Relaxed structures from a DFT study of the aqueous cleavage of the Si-N bond of Si(OH)2F-NHSiH3 (a cluster model of silicon nitride) by HF; 3 further explicit waters

They can include metastable forms and fragments. Learned potentials proposed many of the starting structures.

The reactants' complex (2 F, 13 H, 1 N, 5 O and 2 Si atoms, singlet), relaxed in B3LYP-D4 in a continuum of water:
23
pbc="F F F"
O -0.337 1.776 1.777
Si -1.078 0.362 1.512
O -2.042 0.284 0.213
F -2.085 0.226 2.769
N 0.008 -0.967 1.509
Si -0.312 -2.551 0.827
F 0.544 3.208 -0.239
O 2.361 -0.222 -0.109
O 1.199 1.52 -1.747
O -1.066 0.107 -2.294
H 0.016 2.322 1.028
H -1.687 0.233 -0.711
H 1.596 -0.432 0.474
H -1.565 -3.154 1.349
H -0.432 -2.429 -0.645
H 0.835 -3.42 1.174
H 0.625 -0.998 2.327
H 3.017 0.188 0.476
H -0.88 -0.82 -2.517
H 1.701 0.868 -1.175
H 0.847 2.438 -0.966
H -1.648 0.43 -3.002
H 0.384 1.033 -2.03

The products' complex (2 F, 13 H, 1 N, 5 O and 2 Si atoms, singlet), relaxed in B3LYP-D4 in a continuum of water:
23
pbc="F F F"
O -3.035 1.52 0.349
Si -1.365 1.521 0.415
O -0.565 0.764 1.69
F -1.352 3.026 1.274
N 0.633 -1.642 1.021
Si -0.547 -2.728 0.15
F -1.336 0.037 -0.415
O 1.22 0.732 -2.38
O -0.467 2.203 -0.836
O 2.642 -0.926 -0.77
H -3.437 2.295 0.767
H 1.446 -1.38 0.398
H 0.195 -0.735 1.327
H -0.039 -4.095 0.39
H -0.492 -2.39 -1.28
H -1.87 -2.539 0.768
H 1.747 1.359 -2.898
H 0.611 1.293 -1.835
H 2.175 -0.281 -1.364
H 1.028 -2.084 1.86
H -0.323 1.34 2.429
H -0.231 3.131 -0.697
H 3.361 -0.422 -0.36

An intermediate (2 F, 13 H, 1 N, 5 O and 2 Si atoms, singlet), relaxed in B3LYP-D4 in a continuum of water:
23
pbc="F F F"
O 0.379 0.493 -0.101
Si 1.331 0.423 1.241
O 0.759 0.557 2.794
F 2.869 -0.106 1.041
N 0.816 -1.489 1.383
Si -0.856 -1.846 1.978
F 1.821 2.034 1.151
O -1.699 1.129 -3.206
O -0.134 2.677 -1.562
O -1.091 -1.122 -1.717
H 1.494 -1.947 2.005
H 0.808 1.445 3.177
H 0.972 -1.924 0.466
H -0.773 -1.982 3.444
H -1.279 -3.121 1.359
H -1.751 -0.749 1.571
H 0.626 3.032 -2.048
H -1.506 0.261 -2.774
H -1.38 1.034 -4.117
H -0.68 2.203 -2.238
H 0.284 1.364 -0.574
H -0.506 -1.754 -2.162
H -0.502 -0.61 -1.111

An intermediate (2 F, 13 H, 1 N, 5 O and 2 Si atoms, singlet), relaxed in B3LYP-D4 in a continuum of water:
23
pbc="F F F"
O 0.596 1.576 -1.121
Si 0.368 -0.097 -1.211
O 1.366 -0.987 -0.151
F 1.536 -0.24 -2.466
N -0.853 -0.844 -2.172
Si -2.488 -1.18 -1.731
F -0.773 0.051 0.092
O 1.563 2.421 1.304
O 1.663 0.023 2.191
O -0.816 -0.367 2.772
H 1.215 1.91 -1.788
H 2.194 -1.284 -0.557
H -0.577 -1.119 -3.112
H -2.611 -2.106 -0.575
H -3.129 -1.833 -2.904
H -3.277 0.038 -1.407
H 1.624 -0.448 1.277
H 1.161 2.217 0.42
H 0.917 2.983 1.761
H 1.66 1.026 1.942
H 0.738 -0.16 2.584
H -1.015 -0.315 1.812
H -1.06 -1.266 3.041
